Relaxed point defects in ZnBe4Se5 (I-4)

Each is one defect in a periodic cell, named by the atoms that it adds and removes. Nearby atoms may have rearranged, and its site needn't be the most stable one. Unless it was free, the lattice is the bulk crystal's, which may come from another functional.

One Se vacancy (Be20Se24Zn5, charge +2), loosely relaxed in r2SCAN:
49
Lattice="0 8.3107 -5.2686 8.3107 0 -5.2686 -4.1554 -4.1554 -7.9029" pbc="T T T"
Be 1.59 3.344 -15.803
Se 2.386 5.037 -14.566
Se 4.128 0.019 -14.532
Se 0.9 1.756 -14.4
Be 2.529 0.866 -13.162
Be -0.804 2.493 -13.175
Zn 4.158 4.189 -13.138
Se 1.779 -0.899 -11.984
Se -1.752 0.891 -11.969
Se 3.275 2.409 -11.763
Se 0.016 4.132 -11.849
Se 5.056 5.918 -11.74
Zn 0.004 0.022 -10.557
Be -3.312 1.639 -10.587
Be 4.962 1.642 -10.567
Be 1.673 3.316 -10.511
Be 6.677 4.959 -10.523
Be 3.335 6.681 -10.541
Be 2.923 -1.442 -10.267
Be -1.238 4.757 -10.227
Se -2.417 3.25 -9.298
Se 5.906 3.252 -9.331
Se 2.416 5.05 -9.324
Se 4.161 -0.006 -9.239
Se -0.892 -1.765 -9.105
Se 0.894 1.747 -9.118
Se 7.415 6.569 -9.092
Be -2.348 -0.444 -8.253
Be 7.5 2.515 -7.965
Be 0.824 -2.515 -7.86
Be 5.755 -0.853 -7.895
Be 2.527 0.846 -7.875
Be -0.796 2.526 -7.88
Zn 4.164 4.15 -7.905
Be 0.858 5.771 -7.916
Se 1.778 -0.893 -6.699
Se -1.745 0.876 -6.674
Se 6.528 0.919 -6.719
Se 1.801 7.422 -6.699
Se 0.008 4.169 -6.582
Se 3.282 2.405 -6.481
Zn -0.18 7.963 -5.571
Zn 0.048 -0.014 -5.295
Be 4.952 1.604 -5.266
Be 1.639 3.323 -5.277
Se -0.89 -1.74 -3.867
Se 4.142 0.002 -3.948
Se 0.893 1.751 -3.872
Be 2.51 0.84 -2.657

One Se vacancy (Be20Se24Zn5, charge -2), loosely relaxed in r2SCAN:
49
Lattice="0 8.3107 -5.2686 8.3107 0 -5.2686 -4.1554 -4.1554 -7.9029" pbc="T T T"
Be 1.677 3.216 -15.866
Se 4.137 0.033 -14.653
Se 2.331 4.921 -14.517
Se 0.877 1.688 -14.411
Be -0.891 2.537 -13.272
Be 2.552 0.74 -13.224
Zn 4.114 4.08 -13.127
Zn 4.985 -2.352 -12.121
Se 1.966 -1.027 -11.981
Se -1.721 0.861 -12.003
Se -0.174 4.175 -11.852
Se 5.03 5.875 -11.769
Se 3.2 2.332 -11.743
Zn 0.143 -0.059 -10.682
Be -3.417 1.644 -10.682
Be 4.958 1.561 -10.585
Be 1.521 3.333 -10.566
Be 3.321 6.649 -10.569
Be 6.7 5.021 -10.502
Be 3.625 -1.958 -10.286
Be -2.146 5.078 -10.304
Se 5.885 3.223 -9.381
Se 2.363 5.023 -9.354
Se -0.833 -1.74 -9.275
Se -2.468 3.182 -9.29
Se 7.459 6.667 -9.25
Se 4.182 -0.07 -9.198
Se 0.867 1.717 -9.149
Se -0.956 6.547 -9.124
Be -2.539 -0.846 -8.182
Be 0.725 -2.58 -7.918
Be 2.517 0.784 -7.915
Be -0.844 2.491 -7.91
Be 7.446 2.457 -7.937
Zn 4.135 4.108 -7.947
Be 0.825 5.829 -7.897
Be 5.836 -0.764 -7.816
Se -1.799 0.827 -6.772
Se 1.716 -0.93 -6.717
Se 1.69 7.452 -6.692
Se 6.68 0.863 -6.64
Se -0.001 4.139 -6.609
Se 3.286 2.351 -6.501
Zn -0.065 -0.039 -5.317
Be 5.084 1.558 -5.332
Be 1.636 3.298 -5.29
Se 4.167 -0.049 -3.991
Se 0.873 1.704 -3.911
Be 2.519 0.741 -2.658

One Se vacancy (Be20Se24Zn5, charge +1, atomic moments summing to 0.4 μB), loosely relaxed in r2SCAN:
49
Lattice="0 8.3107 -5.2686 8.3107 0 -5.2686 -4.1554 -4.1554 -7.9029" pbc="T T T"
Be 1.627 3.313 -15.824
Se 2.391 5.025 -14.58
Se 4.131 0.005 -14.534
Se 0.893 1.756 -14.397
Be 2.525 0.844 -13.172
Be -0.841 2.503 -13.21
Zn 4.165 4.182 -13.144
Se 1.765 -0.902 -11.985
Se -1.758 0.88 -11.972
Se 0.005 4.13 -11.872
Se 3.266 2.406 -11.766
Se 5.056 5.915 -11.741
Zn -0.003 0.011 -10.56
Be -3.345 1.635 -10.594
Be 4.965 1.631 -10.569
Be 1.65 3.322 -10.518
Be 6.696 4.988 -10.529
Be 3.335 6.676 -10.54
Be 3.061 -1.531 -10.381
Be -1.397 4.802 -10.362
Se -2.422 3.236 -9.308
Se 5.909 3.254 -9.339
Se 2.404 5.048 -9.317
Se 4.172 -0.027 -9.247
Se -0.912 6.546 -9.157
Se -0.893 -1.773 -9.131
Se 0.893 1.741 -9.122
Se 7.446 6.614 -9.148
Be -2.438 -0.624 -8.145
Be 0.818 -2.519 -7.888
Be 5.791 -0.845 -7.878
Be 2.528 0.82 -7.894
Be -0.812 2.51 -7.898
Be 7.475 2.494 -7.94
Zn 4.164 4.15 -7.909
Be 0.827 5.789 -7.904
Zn -4.058 -3.961 -7.777
Se 1.766 -0.9 -6.697
Se -1.766 0.846 -6.692
Se 6.592 0.879 -6.674
Se 1.727 7.445 -6.67
Se -0.001 4.153 -6.596
Se 3.279 2.392 -6.498
Zn 0.024 -0.015 -5.287
Be 4.98 1.595 -5.3
Be 1.633 3.315 -5.282
Se 4.155 -0.003 -3.956
Se 0.886 1.744 -3.871
Be 2.507 0.8 -2.649

One Se vacancy (Be20Se24Zn5, charge -1, atomic moments summing to 0.5 μB), relaxed in r2SCAN:
49
Lattice="0 8.3107 -5.2686 8.3107 0 -5.2686 -4.1554 -4.1554 -7.9029" pbc="T T T"
Be 1.669 3.242 -15.869
Se 4.116 0.015 -14.599
Se 2.362 4.977 -14.573
Se 0.878 1.714 -14.415
Be -0.886 2.514 -13.269
Be 2.528 0.792 -13.208
Zn 4.145 4.132 -13.165
Zn 4.866 -2.703 -12.209
Se 1.84 -0.961 -11.98
Se -1.753 0.861 -12.005
Se -0.088 4.151 -11.862
Se 3.232 2.372 -11.764
Se 5.042 5.889 -11.766
Be -3.406 1.634 -10.651
Zn 0.03 -0.028 -10.616
Be 4.962 1.59 -10.578
Be 3.331 6.652 -10.557
Be 1.591 3.328 -10.538
Be 6.707 5.023 -10.5
Be 3.304 -1.716 -10.445
Be -1.701 4.889 -10.445
Se 5.893 3.236 -9.365
Se -2.437 3.188 -9.304
Se 2.371 5.038 -9.326
Se -0.876 -1.77 -9.206
Se 4.175 -0.061 -9.234
Se -0.931 6.523 -9.157
Se 7.467 6.658 -9.216
Se 0.878 1.721 -9.146
Be -2.56 -0.831 -8.114
Be 0.774 -2.55 -7.923
Be 2.521 0.787 -7.914
Be -0.837 2.476 -7.902
Be 7.437 2.454 -7.929
Zn 4.146 4.118 -7.939
Be 0.823 5.832 -7.872
Be 5.835 -0.8 -7.843
Se 1.737 -0.925 -6.709
Se -1.802 0.803 -6.741
Se 6.663 0.855 -6.634
Se -0.007 4.133 -6.602
Se 1.677 7.471 -6.638
Se 3.284 2.356 -6.511
Zn -0.032 -0.033 -5.298
Be 5.042 1.552 -5.34
Be 1.628 3.286 -5.293
Se 4.159 -0.036 -3.98
Se 0.873 1.715 -3.891
Be 2.504 0.733 -2.647

One Se vacancy (Be20Se24Zn5, charge -3, atomic moments summing to 0.5 μB), loosely relaxed in r2SCAN:
49
Lattice="0 8.3107 -5.2686 8.3107 0 -5.2686 -4.1554 -4.1554 -7.9029" pbc="T T T"
Be 1.663 3.254 -15.869
Se 4.132 0.012 -14.609
Se 2.307 4.975 -14.565
Se 0.876 1.705 -14.421
Be -0.878 2.526 -13.254
Zn 4.144 4.125 -13.254
Be 2.536 0.75 -13.221
Se 1.788 -0.951 -12
Se -1.784 0.874 -12.005
Zn 5.096 -2.326 -11.791
Se 3.26 2.354 -11.788
Se -0.043 4.103 -11.835
Se 5.028 5.87 -11.798
Zn 0.009 -0.062 -10.652
Be -3.44 1.642 -10.65
Be 4.977 1.564 -10.594
Be 1.61 3.29 -10.571
Be 3.324 6.646 -10.585
Be 3.371 -1.791 -10.506
Be -1.782 4.925 -10.471
Be 6.694 5.028 -10.503
Se 5.892 3.231 -9.374
Se -2.405 3.159 -9.309
Se 2.391 5.018 -9.35
Se -0.89 -1.747 -9.206
Se 4.143 -0.057 -9.243
Se 0.876 1.698 -9.158
Se 7.44 6.665 -9.237
Se -0.9 6.51 -9.115
Be -2.599 -0.892 -8.033
Be 0.727 -2.602 -7.924
Be 5.811 -0.785 -7.879
Be 2.523 0.784 -7.932
Be -0.835 2.466 -7.905
Be 7.443 2.459 -7.916
Zn 4.149 4.107 -7.936
Be 0.851 5.849 -7.878
Se 1.719 -0.938 -6.722
Se -1.765 0.827 -6.742
Se 6.626 0.853 -6.671
Se 1.706 7.455 -6.659
Se -0.003 4.147 -6.608
Se 3.257 2.357 -6.508
Zn -0.055 -0.066 -5.294
Be 5.045 1.567 -5.347
Be 1.612 3.299 -5.286
Se 4.144 -0.042 -3.996
Se 0.873 1.706 -3.895
Be 2.512 0.752 -2.625

One Zn vacancy (Be20Se25Zn4, charge -2), loosely relaxed in r2SCAN:
49
Lattice="0 8.3107 -5.2686 8.3107 0 -5.2686 -4.1554 -4.1554 -7.9029" pbc="T T T"
Be 1.694 3.283 -15.855
Se 2.411 5.045 -14.608
Se 4.158 -0.012 -14.493
Se 0.893 1.757 -14.392
Be 2.526 0.809 -13.182
Be -0.876 2.545 -13.244
Zn 4.17 4.17 -13.189
Se 1.761 -0.894 -11.963
Se -1.765 0.895 -11.964
Se -0.001 4.156 -11.864
Se 5.019 -2.469 -11.809
Se 3.27 2.405 -11.765
Se 5.058 5.914 -11.762
Be 3.405 -1.653 -10.596
Zn -0.016 -0.022 -10.569
Be -3.408 1.64 -10.584
Be -1.687 5.026 -10.57
Be 3.35 6.684 -10.557
Be 4.986 1.63 -10.544
Be 1.629 3.343 -10.542
Be 6.711 5.036 -10.471
Se -2.399 3.264 -9.335
Se 5.911 3.265 -9.328
Se 2.405 5.056 -9.329
Se 4.16 0.002 -9.227
Se 7.462 6.623 -9.176
Se -0.887 -1.757 -9.122
Se 0.882 1.747 -9.139
Se -0.886 6.555 -9.118
Be 0.827 -2.541 -7.931
Be -2.56 -0.888 -7.851
Be 5.823 -0.752 -7.86
Be 2.536 0.831 -7.909
Be -0.828 2.542 -7.914
Be 7.45 2.463 -7.872
Zn 4.165 4.159 -7.907
Be 0.858 5.851 -7.871
Se 1.751 -0.887 -6.7
Se -1.749 0.892 -6.701
Se 6.629 0.861 -6.638
Se 0.004 4.165 -6.587
Se 1.699 7.449 -6.644
Se 3.275 2.396 -6.486
Zn -0.008 -0.002 -5.258
Be 5.046 1.587 -5.328
Be 1.629 3.325 -5.263
Se 4.164 -0.008 -3.962
Se 0.898 1.751 -3.848
Be 2.515 0.747 -2.594

One Zn vacancy (Be20Se25Zn4, charge -1, atomic moments summing to 0.7 μB), loosely relaxed in r2SCAN:
49
Lattice="0 8.3107 -5.2686 8.3107 0 -5.2686 -4.1554 -4.1554 -7.9029" pbc="T T T"
Be 1.674 3.291 -15.825
Se 2.4 5.047 -14.595
Se 4.153 0.019 -14.491
Se 0.864 1.761 -14.384
Be 2.514 0.821 -13.166
Be -0.887 2.559 -13.207
Zn 4.161 4.157 -13.196
Se 1.764 -0.894 -11.953
Se -1.761 0.9 -11.965
Se -0.005 4.165 -11.864
Se 5.016 -2.464 -11.818
Se 3.275 2.408 -11.755
Se 5.043 5.891 -11.75
Be 3.391 -1.671 -10.582
Zn -0.01 -0.005 -10.557
Be -3.384 1.661 -10.587
Be -1.681 5.001 -10.573
Be 4.989 1.63 -10.533
Be 1.624 3.339 -10.54
Be 6.72 5.03 -10.491
Be 3.342 6.678 -10.54
Se -2.397 3.262 -9.333
Se 5.928 3.257 -9.303
Se 2.399 5.048 -9.321
Se 4.176 -0.013 -9.217
Se -0.885 6.551 -9.151
Se 7.433 6.624 -9.163
Se -0.887 -1.752 -9.135
Se 0.892 1.756 -9.13
Be 0.82 -2.529 -7.925
Be -2.544 -0.874 -7.866
Be 5.819 -0.833 -7.881
Be 2.537 0.821 -7.907
Be -0.827 2.534 -7.913
Be 7.511 2.496 -7.874
Zn 4.164 4.158 -7.909
Be 0.837 5.838 -7.881
Se 1.768 -0.895 -6.698
Se -1.759 0.894 -6.694
Se 6.593 0.853 -6.696
Se 1.697 7.469 -6.686
Se 0.015 4.159 -6.592
Se 3.297 2.387 -6.494
Zn 0 0 -5.281
Be 5.041 1.59 -5.285
Be 1.646 3.33 -5.268
Se 4.167 -0.009 -3.954
Se 0.899 1.754 -3.87
Be 2.516 0.786 -2.617

One Be vacancy (Be19Se25Zn5, charge -2), loosely relaxed in r2SCAN:
49
Lattice="0 8.3107 -5.2686 8.3107 0 -5.2686 -4.1554 -4.1554 -7.9029" pbc="T T T"
Be 1.631 3.325 -15.811
Se 2.407 5.023 -14.583
Se 4.119 0.017 -14.516
Se 0.861 1.767 -14.39
Be 2.544 0.798 -13.227
Be -0.846 2.529 -13.168
Zn 4.162 4.119 -13.186
Zn 4.18 -4.074 -13.125
Se 1.767 -0.895 -11.961
Se -1.753 0.89 -11.937
Se 3.251 2.387 -11.76
Se -0.012 4.15 -11.843
Se 5.039 5.907 -11.774
Se 5.066 -2.397 -11.72
Be 3.381 -1.688 -10.564
Be 5.026 1.628 -10.591
Be 3.321 6.681 -10.568
Zn -0.01 -0.091 -10.495
Be -3.388 1.59 -10.522
Be 1.615 3.309 -10.536
Be -1.704 4.968 -10.52
Be 6.675 4.991 -10.529
Se -2.39 3.234 -9.304
Se 5.888 3.279 -9.338
Se 2.39 5.049 -9.326
Se 4.159 0.005 -9.225
Se -0.887 -1.79 -9.111
Se 0.884 1.742 -9.117
Se 7.415 6.577 -9.149
Be 0.789 -2.539 -7.966
Be 5.795 -0.812 -7.907
Be 2.521 0.809 -7.902
Be 7.489 2.6 -7.9
Zn 4.16 4.164 -7.912
Be 0.814 5.809 -7.903
Be -0.84 2.492 -7.847
Se 1.735 -0.895 -6.687
Se -1.767 0.904 -6.701
Se 6.562 0.907 -6.699
Se 1.747 7.432 -6.686
Se 0.012 4.177 -6.581
Se 3.267 2.405 -6.491
Zn -0.063 0.072 -5.302
Be 4.996 1.636 -5.282
Be 1.632 3.336 -5.241
Se 4.159 -0.01 -3.977
Se -0.882 -1.742 -3.858
Se 0.899 1.764 -3.841
Be 2.573 0.859 -2.601

One Be vacancy (Be19Se25Zn5, charge -1, atomic moments summing to 0.7 μB), relaxed in r2SCAN:
49
Lattice="0 8.3107 -5.2686 8.3107 0 -5.2686 -4.1554 -4.1554 -7.9029" pbc="T T T"
Be 1.634 3.33 -15.798
Se 2.398 5.032 -14.577
Se 4.094 0.067 -14.544
Se 0.875 1.762 -14.389
Be 2.527 0.82 -13.164
Be -0.837 2.53 -13.171
Zn 4.153 4.133 -13.184
Se 1.767 -0.898 -11.957
Se -1.735 0.886 -11.949
Se -0.015 4.155 -11.85
Se 5.041 5.903 -11.766
Se 5.046 -2.421 -11.718
Se 3.253 2.408 -11.743
Be 3.365 -1.667 -10.551
Be 5.005 1.631 -10.558
Be 3.318 6.676 -10.566
Zn -0.005 -0.08 -10.488
Be -3.312 1.632 -10.543
Be 1.606 3.32 -10.528
Be -1.668 4.985 -10.528
Be 6.684 4.99 -10.524
Se -2.393 3.262 -9.311
Se 5.91 3.276 -9.315
Se 2.392 5.048 -9.325
Se 4.152 0.001 -9.215
Se -0.929 -1.784 -9.123
Se 0.878 1.747 -9.116
Se 7.43 6.564 -9.119
Be 0.773 -2.536 -7.97
Zn -4.116 -4.099 -7.876
Be 5.791 -0.819 -7.904
Be 2.515 0.817 -7.898
Be -0.837 2.503 -7.858
Be 7.515 2.542 -7.906
Zn 4.153 4.162 -7.91
Be 0.817 5.801 -7.909
Se 1.735 -0.901 -6.706
Se -1.811 0.92 -6.708
Se 6.573 0.893 -6.687
Se 1.753 7.422 -6.695
Se 0.008 4.175 -6.581
Se 3.269 2.405 -6.488
Zn -0.059 0.021 -5.334
Be 4.992 1.632 -5.28
Be 1.631 3.333 -5.251
Se 4.167 -0.016 -3.977
Se -0.885 -1.739 -3.861
Se 0.891 1.74 -3.873
Be 2.572 0.839 -2.615

One interstitial Se atom (Be20Se26Zn5, charge -2), loosely relaxed in r2SCAN:
51
Lattice="0 8.3107 -5.2686 8.3107 0 -5.2686 -4.1554 -4.1554 -7.9029" pbc="T T T"
Be 1.654 3.261 -15.71
Se 2.408 5.032 -14.564
Se 4.164 -0.034 -14.481
Se 0.969 1.72 -14.276
Be -0.823 2.506 -13.2
Be 2.586 0.802 -13.104
Zn 4.181 4.203 -13.131
Se 1.811 -0.922 -11.917
Se -1.799 0.927 -11.922
Se -0.027 4.166 -11.915
Se 5.051 -2.483 -11.762
Se 5.031 6.065 -11.849
Se 3.311 2.41 -11.747
Be 1.666 3.469 -10.604
Be 3.368 -1.665 -10.532
Zn 0.033 0.102 -10.534
Be -3.35 1.619 -10.527
Be 4.975 1.624 -10.514
Be -1.596 4.963 -10.533
Be 6.276 4.973 -10.337
Se 2.576 5.292 -9.846
Se 4.219 -0.041 -9.252
Se -2.444 3.268 -9.337
Se -0.89 -1.695 -9.173
Se -0.762 6.513 -9.154
Se 0.906 1.875 -9.142
Se 5.723 3.213 -9.112
Se 7.381 6.516 -9.088
Be 1.239 5.929 -8.233
Be 0.786 -2.511 -7.96
Be 5.935 -0.824 -7.963
Be 2.592 0.866 -7.953
Be -2.54 -0.886 -7.894
Be -0.934 2.522 -7.859
Be 7.499 2.504 -7.924
Zn 4.192 3.894 -7.468
Se 1.944 4.219 -7.259
Se 1.646 -0.787 -6.872
Se 1.869 7.507 -6.758
Se -1.816 0.819 -6.695
Se 6.732 0.821 -6.691
Se 3.483 1.908 -6.252
Se -0.687 4.008 -6.312
Be 3.329 -1.361 -5.573
Be 1.301 3.554 -5.353
Zn 0 0.027 -5.295
Zn 0.094 8.163 -5.283
Be 5.21 1.425 -5.187
Se 4.251 -0.068 -3.864
Se 0.89 1.797 -3.902
Be 2.573 0.905 -2.683

One interstitial Se atom (Be20Se26Zn5, charge -1, atomic moments summing to 0.7 μB), loosely relaxed in r2SCAN:
51
Lattice="0 8.3107 -5.2686 8.3107 0 -5.2686 -4.1554 -4.1554 -7.9029" pbc="T T T"
Be 1.663 3.292 -15.759
Se 2.415 5.036 -14.573
Se 4.158 -0.037 -14.499
Se 0.919 1.73 -14.36
Be 2.551 0.803 -13.159
Be -0.794 2.521 -13.184
Zn 4.191 4.177 -13.162
Se 1.819 -0.905 -11.934
Se -1.723 0.906 -11.915
Se 0.011 4.172 -11.878
Se 5.09 6.005 -11.856
Se 5.046 -2.493 -11.753
Se 3.288 2.407 -11.774
Be 3.422 6.891 -10.781
Be 1.674 3.428 -10.573
Be 3.369 -1.657 -10.533
Zn 0.073 0.067 -10.526
Be -3.325 1.591 -10.549
Be 4.956 1.614 -10.53
Be -1.592 4.955 -10.532
Be 6.397 4.976 -10.382
Se 2.599 5.265 -9.719
Se -2.42 3.244 -9.348
Se 4.193 -0.026 -9.228
Se -0.8 6.546 -9.161
Se -0.847 -1.694 -9.141
Se 0.916 1.832 -9.127
Se 5.703 3.232 -9.14
Se 7.415 6.508 -9.116
Be 1.156 6.107 -8.218
Be 5.903 -0.802 -7.956
Be 0.828 -2.507 -7.93
Be -2.556 -0.931 -7.908
Be 2.571 0.869 -7.917
Be -0.955 2.399 -7.913
Be 7.477 2.514 -7.921
Zn 3.954 4.136 -7.758
Se 1.559 4.339 -7.208
Se 1.72 -0.81 -6.789
Se -1.847 0.746 -6.704
Se 6.666 0.853 -6.689
Se 1.881 7.562 -6.707
Se 3.439 2.156 -6.328
Se -0.649 3.659 -6.174
Zn 0.004 0.041 -5.304
Be 1.703 3.331 -5.266
Zn 0.05 8.208 -5.288
Be 5.144 1.526 -5.209
Se 4.243 -0.017 -3.916
Se 0.92 1.742 -3.831
Be 2.604 0.913 -2.638

One interstitial Zn atom (Be20Se25Zn6, charge +2), relaxed in r2SCAN:
51
Lattice="0 8.3107 -5.2686 8.3107 0 -5.2686 -4.1554 -4.1554 -7.9029" pbc="T T T"
Be 1.578 3.339 -15.794
Se 2.391 5.036 -14.609
Se 4.147 -0.018 -14.508
Se 0.882 1.743 -14.408
Be 2.517 0.808 -13.181
Be -0.804 2.489 -13.157
Zn 4.121 4.075 -13.236
Zn 4.235 -3.997 -13.032
Se 1.743 -0.906 -11.982
Se -1.743 0.874 -11.967
Se -0.006 4.14 -11.867
Se 3.256 2.383 -11.774
Se 5.016 5.87 -11.788
Se 5.086 -2.322 -11.694
Be 3.284 -1.631 -10.551
Be -3.305 1.575 -10.565
Be 4.959 1.603 -10.589
Be 1.617 3.289 -10.561
Zn 0.004 -0.025 -10.535
Be 6.61 4.837 -10.451
Be -1.627 4.912 -10.546
Be 3.299 6.707 -10.542
Se -2.419 3.237 -9.358
Se 2.454 5.004 -9.382
Se 4.092 0.017 -9.255
Se 5.883 3.182 -9.293
Se -0.902 -1.77 -9.122
Se 0.876 1.745 -9.131
Se 7.408 6.537 -9.139
Be 5.668 -0.797 -8.005
Be -0.856 2.487 -7.974
Be 0.941 5.709 -8.021
Be 0.809 -2.552 -7.927
Be -2.511 -0.801 -7.927
Be 2.488 0.827 -7.889
Be 7.52 2.512 -7.926
Zn 4.154 4.134 -7.886
Se 1.752 -0.917 -6.712
Se -1.75 0.899 -6.708
Se 6.554 0.856 -6.682
Se 1.738 7.403 -6.695
Se 0.013 4.127 -6.608
Zn -0.821 6.635 -6.571
Se 3.264 2.385 -6.491
Zn 0.038 0.052 -5.337
Be 4.937 1.617 -5.247
Be 1.677 3.315 -5.24
Se 4.131 -0.016 -3.953
Se -0.871 -1.742 -3.896
Se 0.89 1.749 -3.865
Be 2.515 0.853 -2.652

One interstitial Be atom (Be21Se25Zn5, charge +2), relaxed in r2SCAN:
51
Lattice="0 8.3107 -5.2686 8.3107 0 -5.2686 -4.1554 -4.1554 -7.9029" pbc="T T T"
Be 1.621 3.331 -15.776
Se 2.385 5.077 -14.605
Se 4.162 0.012 -14.463
Se 0.902 1.778 -14.358
Be -0.809 2.54 -13.169
Zn 4.002 4.12 -13.169
Be 2.518 0.827 -13.148
Se 1.762 -0.878 -11.941
Se -1.752 0.923 -11.923
Se 0.026 4.165 -11.852
Se 5.095 5.908 -11.784
Se 5.047 -2.378 -11.749
Se 3.261 2.397 -11.725
Be -3.397 1.537 -10.586
Be -1.604 5.018 -10.622
Be 3.339 -1.602 -10.54
Zn 0.015 -0.002 -10.523
Be 4.987 1.658 -10.528
Be 1.631 3.339 -10.516
Be 3.234 6.744 -10.46
Be 6.693 4.997 -10.423
Se -2.368 3.342 -9.279
Se 5.916 3.278 -9.299
Se 2.436 5.049 -9.314
Se 4.164 0.032 -9.216
Se -0.882 -1.738 -9.113
Se 0.913 1.755 -9.112
Se 7.435 6.598 -9.1
Zn -4.141 -4.128 -7.905
Be 0.811 -2.522 -7.917
Be -2.511 -0.828 -7.899
Be 5.782 -0.709 -7.898
Be 2.547 0.845 -7.879
Be -0.774 2.459 -7.907
Be 7.485 2.551 -7.885
Zn 4.188 4.186 -7.86
Be -1.695 4.965 -7.864
Be 0.929 5.841 -7.909
Se 1.774 -0.895 -6.694
Se -1.759 0.904 -6.682
Se 6.568 0.925 -6.666
Se 1.775 7.442 -6.664
Se 0.003 4.193 -6.591
Se 3.284 2.42 -6.472
Zn 0.091 0.167 -5.372
Be 4.992 1.649 -5.255
Be 1.769 3.291 -5.14
Se -0.856 -1.714 -3.853
Se 4.172 0.005 -3.949
Se 0.903 1.77 -3.806
Be 2.556 0.828 -2.602

Zn in place of one Se atom (Be20Se24Zn6, charge +2), loosely relaxed in r2SCAN:
50
Lattice="0 8.3107 -5.2686 8.3107 0 -5.2686 -4.1554 -4.1554 -7.9029" pbc="T T T"
Be 1.593 3.328 -15.803
Se 2.385 5.024 -14.571
Se 4.124 0.009 -14.53
Se 0.892 1.753 -14.393
Be 2.523 0.859 -13.164
Be -0.818 2.494 -13.185
Zn 4.153 4.182 -13.134
Se 1.761 -0.896 -11.987
Se -1.758 0.884 -11.971
Se 0.013 4.134 -11.863
Se 3.265 2.408 -11.759
Zn 5.087 -2.343 -11.738
Se 5.051 5.912 -11.735
Zn 0.002 0.038 -10.561
Be -3.317 1.634 -10.584
Be 4.957 1.641 -10.564
Be 1.666 3.322 -10.505
Be 6.677 4.962 -10.529
Be 3.332 6.678 -10.536
Be 2.977 -1.483 -10.315
Be -1.317 4.777 -10.291
Se -2.425 3.241 -9.295
Se 5.902 3.25 -9.334
Se 2.413 5.048 -9.316
Se 4.163 -0.016 -9.235
Se -0.882 -1.762 -9.129
Se 0.895 1.749 -9.117
Se 7.419 6.569 -9.095
Be -2.38 -0.514 -8.214
Be 7.488 2.51 -7.96
Be 0.822 -2.51 -7.872
Be 5.764 -0.857 -7.882
Be 2.513 0.836 -7.869
Be -0.791 2.533 -7.892
Zn 4.164 4.149 -7.905
Be 0.849 5.765 -7.911
Se 1.769 -0.896 -6.693
Se -1.757 0.872 -6.683
Se 6.543 0.91 -6.704
Se 1.781 7.427 -6.7
Se 0.002 4.165 -6.585
Se 3.276 2.402 -6.488
Zn -0.11 8.097 -5.451
Zn 0.04 -0.007 -5.291
Be 4.951 1.602 -5.277
Be 1.633 3.318 -5.277
Se 4.146 -0.001 -3.95
Se -0.904 -1.745 -3.874
Se 0.888 1.748 -3.869
Be 2.512 0.83 -2.661

Zn in place of one Se atom (Be20Se24Zn6, charge +4), loosely relaxed in r2SCAN:
50
Lattice="0 8.3107 -5.2686 8.3107 0 -5.2686 -4.1554 -4.1554 -7.9029" pbc="T T T"
Be 1.573 3.307 -15.819
Se 4.095 -0.003 -14.56
Se 2.362 4.995 -14.571
Se 0.88 1.737 -14.41
Be 2.504 0.849 -13.195
Be -0.805 2.46 -13.178
Zn 4.139 4.187 -13.144
Se 1.761 -0.916 -12.02
Se -1.763 0.879 -11.966
Se 0.015 4.108 -11.882
Se 3.241 2.403 -11.804
Se 5.035 5.882 -11.723
Zn 5.819 -0.851 -10.588
Zn -0.02 -0.023 -10.589
Be -3.342 1.604 -10.614
Be 4.897 1.755 -10.59
Be 1.66 3.3 -10.545
Be 6.676 4.969 -10.518
Be 3.344 6.668 -10.514
Be 2.793 -1.489 -10.277
Be -1.228 4.647 -10.261
Se 5.903 3.248 -9.351
Se -2.453 3.22 -9.308
Se 2.425 5.003 -9.344
Se 4.085 -0.021 -9.235
Se 0.868 1.732 -9.15
Se -0.913 6.51 -9.156
Se -0.896 -1.801 -9.127
Se 7.404 6.558 -9.101
Be -2.362 -0.464 -8.393
Be 7.474 2.495 -7.975
Be -0.741 2.661 -8.013
Be 0.806 -2.537 -7.882
Zn 4.176 4.135 -7.905
Be 5.721 -0.86 -7.78
Be 1.116 5.647 -7.762
Be 2.323 0.916 -7.736
Se 1.785 -0.932 -6.706
Se -1.768 0.87 -6.747
Se 6.522 0.907 -6.72
Se 1.796 7.42 -6.691
Se 0.015 4.152 -6.582
Se 3.264 2.401 -6.482
Zn -0.189 7.951 -5.553
Zn 0.18 0.023 -5.277
Be 4.934 1.576 -5.273
Be 1.649 3.315 -5.255
Se 4.139 -0.016 -3.961
Se 0.892 1.754 -3.853
Be 2.521 0.808 -2.679

Zn in place of one Se atom (Be20Se24Zn6, charge -2), loosely relaxed in r2SCAN:
50
Lattice="0 8.3107 -5.2686 8.3107 0 -5.2686 -4.1554 -4.1554 -7.9029" pbc="T T T"
Be 1.699 3.366 -15.853
Se 4.085 0.024 -14.583
Se 2.372 5.083 -14.586
Se 0.916 1.781 -14.433
Be 2.51 0.816 -13.202
Be -0.802 2.529 -13.193
Zn 4.167 4.174 -13.236
Se 1.688 -0.848 -11.978
Se -1.791 0.915 -11.962
Se 3.298 2.386 -11.788
Se 0.071 4.084 -11.821
Se 5.044 5.911 -11.769
Zn 5.093 -2.387 -11.287
Be 3.266 -1.506 -10.556
Zn -0.058 -0.019 -10.55
Be 4.976 1.587 -10.563
Be -3.392 1.694 -10.59
Be 3.332 6.667 -10.561
Be 1.673 3.278 -10.538
Be -1.542 4.864 -10.476
Be 6.728 5.08 -10.513
Se 5.899 3.296 -9.384
Se -2.362 3.176 -9.253
Se 2.416 5.018 -9.33
Se 4.103 0.059 -9.165
Se 7.505 6.76 -9.223
Se -0.892 -1.782 -9.149
Se 0.875 1.717 -9.102
Se -0.84 6.492 -9.037
Zn -3.729 -3.353 -8.116
Be -2.835 -1.195 -8.014
Be 7.426 2.528 -7.959
Be 0.792 -2.578 -7.902
Be 5.78 -0.821 -7.912
Be 2.508 0.842 -7.852
Zn 4.175 4.156 -7.909
Be 0.861 5.759 -7.862
Be -0.87 2.372 -7.846
Se 1.733 -0.909 -6.676
Se -1.847 0.654 -6.676
Se 6.533 0.904 -6.729
Se 1.806 7.389 -6.703
Se -0.01 4.098 -6.569
Se 3.245 2.432 -6.464
Be 4.991 1.649 -5.308
Zn -0.049 -0.087 -5.238
Be 1.612 3.329 -5.228
Se 4.177 0 -4.002
Se 0.874 1.716 -3.857
Be 2.565 0.775 -2.647
